Relaxed structures: P4/nmm LaOBr(001) on I4/mmm Ca4As2O(001)

5 cells of LaOBr(001) on 4 of Ca4As2O(001), with [2-10] along [010]; the film is strained by −2.2% and −2.2% in the plane and +3.7% along its normal. The learned potential PET-MAD placed the film on the substrate, for up to three pairs of terminations. DFT then relaxed up to 6 Å on each side of the interface, with the rest of the substrate held and the rest of the film rigid, and the same atoms of each slab alone.

The interface (24 As, 30 Br, 48 Ca, 30 La and 42 O atoms), relaxed in r2SCAN+rVV10:
174
Lattice="9.0607 0 0 0 9.0607 0 0 0 60.48" pbc="T T F"
Ca 0.002 0.004 7.939
Ca 4.532 0.004 7.939
Ca 0.002 4.535 7.939
Ca 4.532 4.535 7.939
As 2.263 2.263 8.345
As 6.793 2.263 8.345
As 2.263 6.793 8.345
As 6.793 6.793 8.345
O -0.001 4.529 10.41
O 4.53 4.529 10.41
O -0.001 9.06 10.41
O 4.53 9.06 10.41
Ca 2.263 0 10.457
Ca 6.793 0 10.457
Ca 4.527 2.265 10.46
Ca 9.058 2.265 10.46
Ca 2.263 4.531 10.457
Ca 6.793 4.531 10.457
Ca 4.527 6.795 10.46
Ca 9.058 6.795 10.46
As 2.265 2.265 12.558
As 6.795 2.265 12.558
As 2.265 6.795 12.558
As 6.795 6.795 12.558
Ca 0 0 13.087
Ca 4.53 0 13.087
Ca 0 4.53 13.087
Ca 4.53 4.53 13.087
Ca 2.265 2.265 15.503
Ca 6.795 2.265 15.503
Ca 2.265 6.795 15.503
Ca 6.795 6.795 15.503
As 0 0 16.032
As 4.53 0 16.032
As 0 4.53 16.032
As 4.53 4.53 16.032
Ca 2.265 0 18.134
Ca 6.795 0 18.134
Ca 0 2.265 18.134
O 2.265 2.265 18.134
Ca 4.53 2.265 18.134
O 6.795 2.265 18.134
Ca 2.265 4.53 18.134
Ca 6.795 4.53 18.134
Ca 0 6.795 18.134
O 2.265 6.795 18.134
Ca 4.53 6.795 18.134
O 6.795 6.795 18.134
As 0 0 20.237
As 4.53 0 20.237
As 0 4.53 20.237
As 4.53 4.53 20.237
Ca 2.265 2.265 20.766
Ca 6.795 2.265 20.766
Ca 2.265 6.795 20.766
Ca 6.795 6.795 20.766
Ca 0 0 23.182
Ca 4.53 0 23.182
Ca 0 4.53 23.182
Ca 4.53 4.53 23.182
As 2.265 2.265 23.711
As 6.795 2.265 23.711
As 2.265 6.795 23.711
As 6.795 6.795 23.711
Ca 2.258 0.003 25.833
Ca 6.789 0.004 25.84
Ca 4.533 2.272 25.84
Ca 9.058 2.26 25.84
Ca 2.27 4.528 25.834
Ca 6.801 4.526 25.839
Ca 4.533 6.801 25.834
Ca 9.056 6.789 25.834
O 4.521 0.003 25.9
O 0.008 4.527 25.895
O 4.533 4.54 25.897
O 9.057 9.052 25.898
As 6.799 2.263 27.919
As 2.267 2.269 27.955
As 2.261 6.798 27.985
As 6.792 6.792 27.955
Ca 4.47 0.028 28.359
Ca 0.053 4.503 28.363
Ca 4.557 4.588 28.362
Ca 9.031 9.004 28.361
Br 1.17 4.128 31.448
Br 4.873 5.817 31.45
Br 3.184 0.447 31.454
Br 8.553 7.832 31.451
Br 6.698 2.292 31.595
La 2.177 6.823 33.046
La 0.355 1.395 33.1
La 3.996 3.187 33.099
La 7.601 5.002 33.097
La 5.809 8.642 33.102
O 7.622 0.476 34.348
O 4.89 1.376 34.35
O 2.175 2.292 34.312
O 8.522 3.207 34.346
O 5.79 4.108 34.347
O 3.072 5.01 34.305
O 0.364 5.925 34.304
O 6.707 6.822 34.312
O 3.988 7.718 34.308
O 1.28 8.634 34.307
La 3.078 0.47 35.554
La 6.706 2.292 35.569
La 1.273 4.114 35.552
La 4.884 5.919 35.553
La 8.528 7.724 35.553
Br 0.363 1.385 37.103
Br 3.988 3.198 37.103
Br 7.612 5.01 37.103
Br 2.175 6.822 37.103
Br 5.8 8.634 37.103
Br 3.081 0.48 39.239
Br 6.706 2.292 39.239
Br 1.269 4.104 39.239
Br 4.894 5.916 39.239
Br 8.518 7.729 39.239
La 0.363 1.386 40.775
La 3.987 3.199 40.775
La 7.611 5.011 40.775
La 2.175 6.823 40.775
La 5.799 8.635 40.775
O 7.61 0.48 42.009
O 4.894 1.386 42.01
O 2.174 2.292 42.009
O 8.518 3.199 42.01
O 5.798 4.104 42.009
O 3.081 5.011 42.01
O 0.362 5.916 42.009
O 6.706 6.823 42.01
O 3.986 7.728 42.009
O 1.269 8.635 42.01
La 3.082 0.481 43.242
La 6.706 2.293 43.242
La 1.27 4.106 43.242
La 4.894 5.918 43.242
La 8.518 7.73 43.242
Br 0.363 1.385 44.778
Br 3.988 3.198 44.778
Br 7.612 5.01 44.778
Br 2.175 6.822 44.778
Br 5.8 8.634 44.778
Br 3.081 0.48 46.914
Br 6.706 2.292 46.914
Br 1.269 4.104 46.914
Br 4.894 5.916 46.914
Br 8.518 7.729 46.914
La 0.365 1.388 48.446
La 3.989 3.2 48.446
La 7.613 5.013 48.446
La 2.177 6.825 48.446
La 5.801 8.637 48.446
O 7.617 0.481 49.685
O 4.898 1.386 49.688
O 2.18 2.293 49.685
O 8.522 3.198 49.688
O 5.805 4.105 49.685
O 3.086 5.01 49.688
O 0.368 5.917 49.685
O 6.71 6.823 49.688
O 3.993 7.73 49.685
O 1.274 8.635 49.688
La 3.085 0.482 50.922
La 6.71 2.294 50.922
La 1.273 4.106 50.922
La 4.897 5.919 50.922
La 8.522 7.731 50.922
Br 0.364 1.386 52.544
Br 3.988 3.198 52.544
Br 7.613 5.01 52.544
Br 2.176 6.822 52.544
Br 5.8 8.634 52.544

The strained slab of P4/nmm LaOBr(001) alone (30 Br, 30 La and 30 O atoms), relaxed in r2SCAN+rVV10:
90
Lattice="9.0607 0 0 0 9.0607 0 0 0 34.56" pbc="T T F"
Br 3.078 0.478 6.744
Br 6.702 2.291 6.744
Br 1.266 4.103 6.744
Br 4.89 5.915 6.744
Br 8.514 7.727 6.744
La 0.359 1.385 8.365
La 3.984 3.197 8.365
La 7.608 5.009 8.365
La 2.172 6.822 8.365
La 5.796 8.634 8.365
O 7.608 0.479 9.598
O 4.89 1.385 9.598
O 2.172 2.291 9.598
O 8.514 3.197 9.598
O 5.796 4.103 9.598
O 3.078 5.009 9.598
O 0.36 5.915 9.598
O 6.702 6.821 9.598
O 3.984 7.727 9.598
O 1.265 8.633 9.598
La 3.078 0.479 10.832
La 6.702 2.291 10.832
La 1.265 4.103 10.832
La 4.89 5.915 10.832
La 8.514 7.727 10.832
Br 0.359 1.384 12.376
Br 3.983 3.196 12.376
Br 7.607 5.008 12.376
Br 2.171 6.821 12.376
Br 5.795 8.633 12.376
Br 3.077 0.479 14.512
Br 6.701 2.291 14.512
Br 1.265 4.103 14.512
Br 4.889 5.915 14.512
Br 8.513 7.727 14.512
La 0.358 1.385 16.048
La 3.982 3.197 16.048
La 7.606 5.009 16.048
La 2.17 6.821 16.048
La 5.794 8.633 16.048
O 7.606 0.478 17.282
O 4.889 1.385 17.282
O 2.169 2.29 17.282
O 8.513 3.197 17.282
O 5.794 4.103 17.282
O 3.077 5.009 17.282
O 0.357 5.915 17.282
O 6.701 6.821 17.282
O 3.982 7.727 17.282
O 1.265 8.634 17.282
La 3.078 0.48 18.515
La 6.702 2.292 18.515
La 1.265 4.104 18.515
La 4.89 5.916 18.515
La 8.514 7.728 18.515
Br 0.359 1.384 20.051
Br 3.983 3.196 20.051
Br 7.607 5.008 20.051
Br 2.171 6.821 20.051
Br 5.795 8.633 20.051
Br 3.077 0.479 22.187
Br 6.701 2.291 22.187
Br 1.265 4.103 22.187
Br 4.889 5.915 22.187
Br 8.513 7.727 22.187
La 0.36 1.387 23.719
La 3.985 3.199 23.719
La 7.609 5.011 23.719
La 2.172 6.823 23.719
La 5.797 8.635 23.719
O 7.612 0.48 24.959
O 4.893 1.385 24.961
O 2.176 2.292 24.959
O 8.518 3.197 24.961
O 5.8 4.104 24.959
O 3.081 5.009 24.961
O 0.364 5.916 24.959
O 6.705 6.821 24.961
O 3.988 7.728 24.959
O 1.269 8.633 24.961
La 3.081 0.481 26.195
La 6.705 2.293 26.195
La 1.269 4.105 26.195
La 4.893 5.917 26.195
La 8.517 7.729 26.195
Br 0.359 1.384 27.817
Br 3.984 3.196 27.817
Br 7.608 5.009 27.817
Br 2.171 6.821 27.817
Br 5.796 8.633 27.817
